Relaxed structures from a DFT study of Hg on Cd's site at the coherent twin boundary on (111) in CdTe (F-43m)

They can include metastable forms and reference structures, such as a clean host or a free molecule. Learned potentials proposed many of the starting structures, and made any amorphous part.

A guest at one site (Cd119HgTe120), relaxed in r2SCAN:
240
Lattice="13.9106 -8.0313 0 0 16.0625 0 0 0 37.8799" pbc="T T T"
Te 6.955 -4.015 2.829
Te 11.592 -4.015 2.829
Te 0 0.001 2.829
Te 4.638 0 2.829
Te 9.274 0.001 2.829
Te 2.318 4.016 2.829
Te 6.956 4.016 2.829
Te 11.593 4.016 2.829
Te 0 8.031 2.829
Te 4.637 8.031 2.829
Te 9.275 8.032 2.829
Te 2.319 12.046 2.829
Cd 9.274 -5.353 3.775
Cd 2.319 -1.337 3.773
Cd 6.956 -1.338 3.776
Cd 11.592 -1.338 3.775
Cd 0.001 2.677 3.775
Cd 4.636 2.677 3.772
Cd 9.275 2.678 3.776
Cd 2.319 6.693 3.775
Cd 6.956 6.693 3.775
Cd 11.593 6.693 3.776
Cd 0 10.708 3.775
Cd 4.637 10.708 3.776
Te 9.273 -5.354 6.615
Te 13.905 -5.35 6.613
Te 6.956 -1.338 6.615
Te 11.592 -1.338 6.615
Te 4.644 2.682 6.611
Te 9.274 2.678 6.615
Te 2.318 6.693 6.615
Te 6.956 6.693 6.615
Te 11.592 6.693 6.615
Te 0 10.708 6.615
Te 4.637 10.708 6.615
Te 2.318 14.716 6.611
Cd 11.591 -6.694 7.567
Cd 4.639 -2.676 7.566
Cd 9.274 -2.677 7.566
Hg 2.321 1.338 7.565
Cd 6.956 1.337 7.567
Cd 11.593 1.339 7.566
Cd 0.001 5.356 7.567
Cd 4.636 5.356 7.567
Cd 9.274 5.355 7.566
Cd 13.909 5.354 7.568
Cd 2.319 9.37 7.566
Cd 6.956 9.37 7.566
Te 11.591 -6.693 10.411
Te 4.637 -2.677 10.411
Te 9.273 -2.677 10.411
Te 2.318 1.339 10.419
Te 6.956 1.338 10.411
Te 11.592 1.339 10.411
Te 0 5.355 10.411
Te 4.636 5.355 10.411
Te 9.273 5.354 10.411
Te 2.318 9.37 10.411
Te 6.955 9.37 10.411
Te -0.001 13.386 10.412
Cd 9.273 -5.354 11.358
Cd 13.908 -5.353 11.357
Cd 6.955 -1.339 11.359
Cd 11.592 -1.338 11.358
Cd 4.638 2.678 11.357
Cd 9.274 2.677 11.358
Cd 2.318 6.693 11.359
Cd 6.955 6.693 11.358
Cd 11.591 6.693 11.359
Cd 0 10.708 11.358
Cd 4.636 10.708 11.358
Cd 2.319 14.722 11.357
Te 9.273 -5.354 14.197
Te 2.318 -1.338 14.197
Te 6.955 -1.338 14.198
Te 11.592 -1.339 14.197
Te 0 2.677 14.197
Te 4.636 2.677 14.197
Te 9.273 2.677 14.197
Te 2.318 6.693 14.198
Te 6.955 6.693 14.197
Te 11.592 6.693 14.198
Te 0 10.708 14.197
Te 4.637 10.709 14.197
Cd 6.955 -4.016 15.143
Cd 11.592 -4.016 15.144
Cd 0 0 15.144
Cd 4.636 0 15.144
Cd 9.274 0 15.143
Cd 2.318 4.016 15.144
Cd 6.955 4.016 15.143
Cd 11.592 4.015 15.143
Cd 0 8.031 15.144
Cd 4.637 8.031 15.143
Cd 9.273 8.031 15.144
Cd 2.318 12.047 15.144
Te 6.955 -4.016 17.983
Te 11.592 -4.016 17.984
Te 0 0 17.984
Te 4.636 0 17.983
Te 9.273 0 17.983
Te 2.318 4.016 17.984
Te 6.955 4.016 17.983
Te 11.592 4.016 17.983
Te 0 8.031 17.983
Te 4.637 8.031 17.983
Te 9.273 8.031 17.983
Te 2.318 12.047 17.983
Cd 11.592 -6.693 18.93
Cd 4.636 -2.677 18.93
Cd 9.273 -2.677 18.93
Cd 2.318 1.338 18.93
Cd 6.955 1.339 18.93
Cd 11.592 1.338 18.93
Cd 0 5.354 18.93
Cd 4.637 5.354 18.93
Cd 9.274 5.354 18.93
Cd 2.318 9.37 18.93
Cd 6.955 9.37 18.93
Cd 0 13.385 18.93
Te 11.592 -6.693 21.77
Te 4.637 -2.677 21.769
Te 9.274 -2.677 21.769
Te 2.318 1.338 21.77
Te 6.955 1.338 21.769
Te 11.592 1.338 21.77
Te 0 5.354 21.77
Te 4.637 5.354 21.769
Te 9.274 5.354 21.769
Te 2.318 9.37 21.769
Te 6.955 9.37 21.77
Te 0 13.385 21.77
Cd 9.274 -5.354 22.716
Cd 2.318 -1.339 22.716
Cd 6.955 -1.339 22.716
Cd 11.592 -1.339 22.716
Cd 0 2.677 22.716
Cd 4.637 2.677 22.716
Cd 9.274 2.677 22.716
Cd 2.318 6.692 22.716
Cd 6.955 6.693 22.716
Cd 11.592 6.692 22.716
Cd 0 10.708 22.716
Cd 4.637 10.708 22.716
Te 9.274 -5.354 25.555
Te 2.319 -1.339 25.555
Te 6.955 -1.339 25.555
Te 11.592 -1.339 25.555
Te 0 2.677 25.555
Te 4.637 2.677 25.555
Te 9.274 2.677 25.555
Te 2.319 6.692 25.555
Te 6.955 6.692 25.555
Te 11.592 6.692 25.555
Te 0 10.708 25.555
Te 4.637 10.708 25.555
Cd 6.955 -4.016 26.506
Cd 11.592 -4.016 26.506
Cd 0 0 26.506
Cd 4.637 0 26.506
Cd 9.274 0 26.506
Cd 2.319 4.015 26.506
Cd 6.955 4.015 26.506
Cd 11.592 4.015 26.506
Cd 0 8.031 26.506
Cd 4.637 8.031 26.506
Cd 9.274 8.031 26.506
Cd 2.318 12.046 26.506
Te 6.956 -4.016 29.351
Te 11.593 -4.016 29.351
Te 0.001 0 29.351
Te 4.637 0 29.351
Te 9.274 0 29.351
Te 2.319 4.015 29.351
Te 6.956 4.015 29.351
Te 11.593 4.015 29.351
Te 0.001 8.031 29.351
Te 4.637 8.031 29.351
Te 9.274 8.031 29.351
Te 2.319 12.047 29.351
Cd 9.274 -5.354 30.298
Cd 2.319 -1.339 30.297
Cd 6.956 -1.339 30.297
Cd 11.593 -1.339 30.297
Cd 0.001 2.677 30.298
Cd 4.637 2.677 30.297
Cd 9.274 2.677 30.297
Cd 2.319 6.692 30.297
Cd 6.956 6.692 30.297
Cd 11.593 6.693 30.298
Cd 0.001 10.708 30.297
Cd 4.637 10.708 30.297
Te 9.274 -5.354 33.137
Te 2.319 -1.339 33.137
Te 6.956 -1.339 33.137
Te 11.593 -1.339 33.137
Te 0.001 2.677 33.137
Te 4.638 2.677 33.137
Te 9.274 2.677 33.137
Te 2.319 6.692 33.137
Te 6.956 6.693 33.137
Te 11.593 6.693 33.137
Te 0.001 10.708 33.137
Te 4.638 10.708 33.137
Cd 11.593 -6.693 34.083
Cd 4.638 -2.677 34.083
Cd 9.274 -2.677 34.083
Cd 2.319 1.338 34.083
Cd 6.956 1.338 34.083
Cd 11.593 1.338 34.083
Cd 0.001 5.354 34.083
Cd 4.638 5.354 34.083
Cd 9.274 5.354 34.083
Cd 2.319 9.37 34.083
Cd 6.956 9.37 34.083
Cd 0.001 13.385 34.083
Te 11.593 -6.693 36.923
Te 4.637 -2.677 36.922
Te 9.274 -2.677 36.923
Te 2.319 1.338 36.923
Te 6.956 1.339 36.923
Te 11.593 1.338 36.923
Te 0 5.354 36.923
Te 4.638 5.354 36.923
Te 9.275 5.354 36.923
Te 2.319 9.369 36.923
Te 6.956 9.37 36.923
Te 0.001 13.385 36.923
Cd 6.956 -4.016 37.869
Cd 11.593 -4.015 37.869
Cd 0.001 0 37.869
Cd 4.638 0 37.869
Cd 9.274 0 37.869
Cd 2.319 4.016 37.869
Cd 6.956 4.016 37.869
Cd 11.593 4.016 37.869
Cd 0.001 8.031 37.87
Cd 4.638 8.031 37.869
Cd 9.274 8.031 37.869
Cd 2.319 12.047 37.869

A guest at one site (Cd119HgTe120), relaxed in r2SCAN:
240
Lattice="13.9106 -8.0313 0 0 16.0625 0 0 0 37.8799" pbc="T T T"
Te 6.955 -4.016 2.829
Te 11.592 -4.015 2.829
Te 0 0 2.829
Te 4.637 0 2.829
Te 9.274 0 2.829
Te 2.319 4.016 2.829
Te 6.955 4.016 2.829
Te 11.592 4.016 2.829
Te 0 8.031 2.829
Te 4.637 8.031 2.829
Te 9.274 8.031 2.829
Te 2.318 12.047 2.829
Cd 9.274 -5.354 3.775
Cd 2.319 -1.339 3.775
Cd 6.955 -1.339 3.775
Cd 11.592 -1.338 3.775
Cd 0 2.677 3.775
Cd 4.637 2.677 3.776
Cd 9.274 2.677 3.775
Cd 2.318 6.693 3.775
Cd 6.956 6.693 3.775
Cd 11.592 6.693 3.775
Cd 0 10.708 3.775
Cd 4.637 10.708 3.775
Te 9.274 -5.354 6.615
Te 2.319 -1.339 6.614
Te 6.956 -1.339 6.614
Te 11.592 -1.338 6.615
Te 0 2.677 6.614
Te 4.637 2.677 6.615
Te 9.274 2.677 6.615
Te 2.318 6.693 6.614
Te 6.956 6.693 6.614
Te 11.592 6.693 6.615
Te 0 10.708 6.615
Te 4.637 10.708 6.615
Cd 11.592 -6.693 7.565
Cd 4.637 -2.677 7.565
Cd 9.274 -2.677 7.565
Cd 2.32 1.339 7.564
Cd 6.954 1.339 7.564
Cd 11.593 1.339 7.566
Cd 0 5.354 7.565
Cd 4.637 5.354 7.564
Cd 9.274 5.354 7.565
Cd 2.319 9.37 7.565
Cd 6.956 9.37 7.565
Cd 0 13.386 7.565
Te 11.593 -6.693 10.41
Te 4.637 -2.677 10.41
Te 9.274 -2.677 10.41
Te 2.314 1.336 10.409
Te 6.96 1.336 10.409
Te 11.592 1.339 10.41
Te 0 5.355 10.41
Te 4.637 5.359 10.409
Te 9.274 5.355 10.41
Te 2.319 9.37 10.41
Te 6.955 9.37 10.41
Te 0 13.385 10.41
Cd 9.274 -5.354 11.357
Cd 2.32 -1.339 11.358
Cd 6.954 -1.339 11.358
Cd 11.592 -1.339 11.357
Cd 0 2.679 11.358
Hg 4.637 2.676 11.37
Cd 9.274 2.679 11.358
Cd 2.318 6.692 11.358
Cd 6.956 6.692 11.358
Cd 11.593 6.693 11.357
Cd 0 10.708 11.357
Cd 4.637 10.708 11.357
Te 9.274 -5.354 14.196
Te 2.318 -1.339 14.197
Te 6.956 -1.339 14.197
Te 11.592 -1.338 14.196
Te -0.001 2.677 14.197
Te 4.638 2.678 14.213
Te 9.275 2.677 14.197
Te 2.318 6.693 14.197
Te 6.956 6.694 14.197
Te 11.593 6.693 14.197
Te 0 10.709 14.196
Te 4.637 10.708 14.196
Cd 6.955 -4.016 15.143
Cd 11.592 -4.015 15.143
Cd 0.001 0 15.143
Cd 4.637 -0.005 15.144
Cd 9.274 0 15.144
Cd 2.314 4.018 15.144
Cd 6.96 4.018 15.145
Cd 11.593 4.016 15.143
Cd 0 8.032 15.143
Cd 4.637 8.031 15.144
Cd 9.274 8.032 15.143
Cd 2.319 12.046 15.143
Te 6.955 -4.016 17.983
Te 11.592 -4.015 17.983
Te 0 0 17.983
Te 4.637 0 17.985
Te 9.274 0 17.983
Te 2.318 4.016 17.984
Te 6.956 4.016 17.985
Te 11.592 4.016 17.983
Te 0 8.031 17.983
Te 4.637 8.031 17.983
Te 9.274 8.031 17.983
Te 2.319 12.047 17.983
Cd 11.592 -6.693 18.929
Cd 4.637 -2.678 18.93
Cd 9.274 -2.677 18.93
Cd 2.318 1.339 18.93
Cd 6.955 1.338 18.93
Cd 11.592 1.339 18.93
Cd 0 5.354 18.93
Cd 4.637 5.354 18.93
Cd 9.274 5.354 18.93
Cd 2.318 9.37 18.93
Cd 6.956 9.37 18.93
Cd 0 13.386 18.929
Te 11.592 -6.693 21.769
Te 4.637 -2.678 21.77
Te 9.274 -2.677 21.769
Te 2.318 1.338 21.77
Te 6.955 1.338 21.77
Te 11.592 1.339 21.769
Te 0 5.354 21.77
Te 4.637 5.354 21.77
Te 9.274 5.354 21.77
Te 2.318 9.37 21.769
Te 6.955 9.37 21.769
Te 0 13.385 21.769
Cd 9.274 -5.354 22.716
Cd 2.318 -1.339 22.716
Cd 6.955 -1.339 22.716
Cd 11.592 -1.338 22.716
Cd 0 2.677 22.716
Cd 4.637 2.677 22.716
Cd 9.274 2.677 22.716
Cd 2.318 6.693 22.716
Cd 6.955 6.693 22.716
Cd 11.592 6.693 22.716
Cd 0 10.708 22.716
Cd 4.637 10.708 22.716
Te 9.273 -5.354 25.555
Te 2.318 -1.339 25.555
Te 6.955 -1.339 25.555
Te 11.592 -1.339 25.555
Te 0 2.677 25.555
Te 4.637 2.677 25.556
Te 9.274 2.677 25.555
Te 2.318 6.693 25.555
Te 6.955 6.693 25.555
Te 11.592 6.693 25.555
Te 0 10.708 25.555
Te 4.637 10.708 25.555
Cd 6.955 -4.016 26.506
Cd 11.592 -4.016 26.506
Cd 0 0 26.506
Cd 4.637 0 26.506
Cd 9.273 0 26.506
Cd 2.318 4.015 26.506
Cd 6.955 4.015 26.506
Cd 11.592 4.015 26.506
Cd 0 8.031 26.506
Cd 4.637 8.031 26.506
Cd 9.273 8.031 26.506
Cd 2.318 12.047 26.506
Te 6.955 -4.016 29.351
Te 11.592 -4.016 29.351
Te 0 0 29.351
Te 4.637 0 29.351
Te 9.273 0 29.351
Te 2.318 4.015 29.351
Te 6.955 4.015 29.351
Te 11.592 4.015 29.351
Te 0 8.031 29.351
Te 4.637 8.031 29.351
Te 9.274 8.031 29.351
Te 2.318 12.047 29.351
Cd 9.274 -5.354 30.298
Cd 2.318 -1.339 30.298
Cd 6.955 -1.339 30.298
Cd 11.592 -1.339 30.298
Cd 0 2.677 30.298
Cd 4.637 2.677 30.298
Cd 9.274 2.677 30.298
Cd 2.318 6.693 30.298
Cd 6.955 6.693 30.298
Cd 11.592 6.693 30.298
Cd 0 10.708 30.298
Cd 4.637 10.708 30.298
Te 9.273 -5.354 33.137
Te 2.318 -1.339 33.137
Te 6.955 -1.339 33.137
Te 11.592 -1.339 33.137
Te 0 2.677 33.137
Te 4.637 2.677 33.137
Te 9.273 2.677 33.137
Te 2.318 6.693 33.137
Te 6.955 6.693 33.137
Te 11.592 6.693 33.137
Te 0 10.708 33.137
Te 4.637 10.708 33.137
Cd 11.592 -6.693 34.083
Cd 4.637 -2.677 34.083
Cd 9.274 -2.677 34.083
Cd 2.318 1.338 34.083
Cd 6.955 1.338 34.083
Cd 11.592 1.338 34.083
Cd 0 5.354 34.083
Cd 4.637 5.354 34.083
Cd 9.273 5.354 34.083
Cd 2.318 9.37 34.083
Cd 6.955 9.37 34.083
Cd 0 13.385 34.083
Te 11.592 -6.693 36.923
Te 4.637 -2.677 36.923
Te 9.273 -2.677 36.923
Te 2.318 1.338 36.923
Te 6.955 1.338 36.923
Te 11.592 1.338 36.923
Te 0 5.354 36.923
Te 4.637 5.354 36.923
Te 9.274 5.354 36.923
Te 2.318 9.37 36.923
Te 6.955 9.37 36.923
Te 0 13.385 36.923
Cd 6.955 -4.016 37.869
Cd 11.592 -4.016 37.869
Cd 0 0 37.869
Cd 4.637 0 37.869
Cd 9.274 0 37.869
Cd 2.318 4.016 37.869
Cd 6.955 4.016 37.869
Cd 11.592 4.016 37.869
Cd 0 8.031 37.869
Cd 4.637 8.031 37.869
Cd 9.274 8.031 37.869
Cd 2.318 12.047 37.869

A guest at one site (Cd119HgTe120), relaxed in r2SCAN:
240
Lattice="13.9106 -8.0313 0 0 16.0625 0 0 0 37.8799" pbc="T T T"
Te 6.956 -4.016 2.829
Te 11.593 -4.016 2.829
Te 0.001 0 2.829
Te 4.637 -0.008 2.827
Te 9.275 0 2.829
Te 2.312 4.019 2.826
Te 6.964 4.02 2.826
Te 11.594 4.016 2.829
Te 0.001 8.031 2.829
Te 4.638 8.032 2.829
Te 9.275 8.031 2.829
Te 2.32 12.046 2.829
Cd 9.275 -5.354 3.775
Cd 2.317 -1.339 3.777
Cd 6.958 -1.338 3.776
Cd 11.593 -1.339 3.775
Cd 0 2.675 3.777
Hg 4.638 2.678 3.774
Cd 9.276 2.675 3.777
Cd 2.32 6.694 3.777
Cd 6.955 6.695 3.777
Cd 11.593 6.693 3.775
Cd 0.001 10.708 3.775
Cd 4.638 10.708 3.776
Te 9.274 -5.354 6.615
Te 2.318 -1.339 6.615
Te 6.956 -1.339 6.615
Te 11.592 -1.339 6.615
Te -0.001 2.677 6.616
Te 4.637 2.677 6.623
Te 9.274 2.677 6.615
Te 2.318 6.693 6.615
Te 6.956 6.693 6.615
Te 11.592 6.693 6.615
Te 0 10.708 6.615
Te 4.637 10.709 6.615
Cd 11.591 -6.693 7.566
Cd 4.637 -2.677 7.566
Cd 9.274 -2.677 7.566
Cd 2.317 1.338 7.565
Cd 6.957 1.337 7.565
Cd 11.592 1.338 7.566
Cd 0 5.354 7.566
Cd 4.637 5.356 7.565
Cd 9.274 5.354 7.566
Cd 2.319 9.37 7.566
Cd 6.955 9.37 7.566
Cd 0 13.385 7.566
Te 11.591 -6.693 10.411
Te 4.635 -2.677 10.411
Te 9.272 -2.677 10.411
Te 13.909 -2.677 10.411
Te 2.317 1.339 10.411
Te 6.953 1.339 10.411
Te 11.591 1.339 10.411
Te 4.635 5.354 10.411
Te 9.272 5.354 10.411
Te 13.909 5.354 10.411
Te 2.317 9.37 10.411
Te 6.954 9.37 10.411
Cd 9.272 -5.354 11.358
Cd 13.909 -5.354 11.358
Cd 2.317 -1.338 11.358
Cd 6.954 -1.338 11.358
Cd 11.591 -1.338 11.358
Cd 4.635 2.677 11.358
Cd 9.272 2.677 11.358
Cd 13.909 2.677 11.358
Cd 2.317 6.693 11.358
Cd 6.953 6.693 11.358
Cd 11.59 6.693 11.358
Cd 4.635 10.709 11.358
Te 9.272 -5.354 14.197
Te 13.909 -5.354 14.197
Te 2.317 -1.338 14.197
Te 6.954 -1.338 14.197
Te 11.59 -1.338 14.197
Te 4.635 2.678 14.197
Te 9.272 2.678 14.197
Te 13.909 2.678 14.197
Te 2.317 6.693 14.197
Te 6.954 6.693 14.197
Te 11.591 6.693 14.197
Te 4.635 10.709 14.197
Cd 13.909 -8.031 15.143
Cd 6.954 -4.015 15.143
Cd 11.591 -4.015 15.143
Cd 4.635 0 15.143
Cd 9.272 0.001 15.143
Cd 13.909 0.001 15.143
Cd 2.317 4.016 15.143
Cd 6.954 4.016 15.143
Cd 11.591 4.016 15.143
Cd 4.635 8.032 15.143
Cd 9.272 8.032 15.143
Cd 2.317 12.047 15.143
Te 13.909 -8.031 17.983
Te 6.954 -4.015 17.983
Te 11.591 -4.015 17.983
Te 4.635 0 17.983
Te 9.272 0 17.983
Te 13.909 0 17.983
Te 2.317 4.016 17.983
Te 6.954 4.016 17.983
Te 11.591 4.016 17.983
Te 4.635 8.032 17.983
Te 9.272 8.032 17.983
Te 2.317 12.047 17.983
Cd 11.591 -6.692 18.929
Cd 4.635 -2.677 18.929
Cd 9.272 -2.677 18.929
Cd 13.909 -2.677 18.929
Cd 2.317 1.339 18.929
Cd 6.954 1.339 18.929
Cd 11.591 1.339 18.929
Cd 4.635 5.354 18.929
Cd 9.272 5.355 18.929
Cd 13.909 5.355 18.929
Cd 2.317 9.37 18.929
Cd 6.954 9.37 18.929
Te 11.592 -6.693 21.769
Te 4.636 -2.677 21.769
Te 9.273 -2.677 21.769
Te 2.318 1.339 21.769
Te 6.955 1.339 21.769
Te 11.592 1.339 21.769
Te -0.001 5.354 21.769
Te 4.636 5.354 21.769
Te 9.273 5.354 21.769
Te 2.318 9.37 21.769
Te 6.955 9.37 21.769
Te 0 13.386 21.769
Cd 9.273 -5.354 22.715
Cd 2.318 -1.338 22.715
Cd 6.955 -1.338 22.715
Cd 11.592 -1.338 22.715
Cd -0.001 2.677 22.715
Cd 4.636 2.677 22.715
Cd 9.273 2.677 22.715
Cd 2.318 6.693 22.715
Cd 6.955 6.693 22.715
Cd 11.592 6.693 22.715
Cd -0.001 10.708 22.715
Cd 4.636 10.708 22.715
Te 9.274 -5.354 25.555
Te 2.319 -1.339 25.555
Te 6.956 -1.339 25.555
Te 11.593 -1.339 25.555
Te 0 2.677 25.555
Te 4.637 2.677 25.555
Te 9.274 2.677 25.555
Te 2.319 6.693 25.555
Te 6.956 6.693 25.555
Te 11.593 6.693 25.555
Te 0 10.708 25.555
Te 4.637 10.708 25.555
Cd 6.956 -4.016 26.505
Cd 11.593 -4.016 26.505
Cd 0 0 26.505
Cd 4.637 0 26.506
Cd 9.274 0 26.505
Cd 2.319 4.016 26.505
Cd 6.956 4.016 26.505
Cd 11.593 4.016 26.505
Cd 0 8.031 26.505
Cd 4.637 8.031 26.505
Cd 9.274 8.031 26.505
Cd 2.319 12.047 26.505
Te 6.957 -4.016 29.35
Te 11.594 -4.016 29.35
Te 0.002 0 29.35
Te 4.638 0 29.35
Te 9.275 0 29.35
Te 2.32 4.015 29.35
Te 6.957 4.015 29.35
Te 11.594 4.015 29.35
Te 0.001 8.031 29.35
Te 4.638 8.031 29.35
Te 9.275 8.031 29.35
Te 2.32 12.046 29.35
Cd 9.275 -5.355 30.297
Cd 2.32 -1.339 30.297
Cd 6.957 -1.339 30.297
Cd 11.594 -1.339 30.297
Cd 0.002 2.677 30.297
Cd 4.639 2.677 30.297
Cd 9.275 2.677 30.297
Cd 2.32 6.692 30.297
Cd 6.957 6.692 30.297
Cd 11.594 6.692 30.297
Cd 0.002 10.708 30.297
Cd 4.638 10.708 30.297
Te 9.276 -5.355 33.136
Te 2.32 -1.339 33.136
Te 6.957 -1.339 33.136
Te 11.594 -1.339 33.136
Te 0.002 2.677 33.136
Te 4.639 2.677 33.136
Te 9.276 2.677 33.136
Te 2.32 6.692 33.136
Te 6.957 6.692 33.136
Te 11.594 6.692 33.136
Te 0.002 10.708 33.136
Te 4.639 10.708 33.136
Cd 11.594 -6.693 34.083
Cd 4.639 -2.678 34.082
Cd 9.275 -2.677 34.083
Cd 2.32 1.338 34.082
Cd 6.957 1.338 34.082
Cd 11.594 1.338 34.083
Cd 0.002 5.354 34.082
Cd 4.639 5.354 34.082
Cd 9.276 5.354 34.082
Cd 2.32 9.369 34.083
Cd 6.957 9.369 34.082
Cd 0.002 13.385 34.083
Te 11.594 -6.693 36.922
Te 4.639 -2.678 36.922
Te 9.275 -2.678 36.923
Te 2.321 1.338 36.922
Te 6.957 1.338 36.922
Te 11.594 1.338 36.922
Te 0.001 5.354 36.922
Te 4.639 5.354 36.922
Te 9.276 5.354 36.922
Te 2.32 9.369 36.923
Te 6.957 9.369 36.922
Te 0.002 13.385 36.923
Cd 6.957 -4.017 37.869
Cd 11.593 -4.016 37.869
Cd 0.002 0 37.869
Cd 4.639 0 37.869
Cd 9.276 0 37.869
Cd 2.321 4.014 37.867
Cd 6.956 4.015 37.867
Cd 11.594 4.015 37.869
Cd 0.001 8.031 37.869
Cd 4.639 8.031 37.869
Cd 9.276 8.031 37.869
Cd 2.32 12.046 37.869
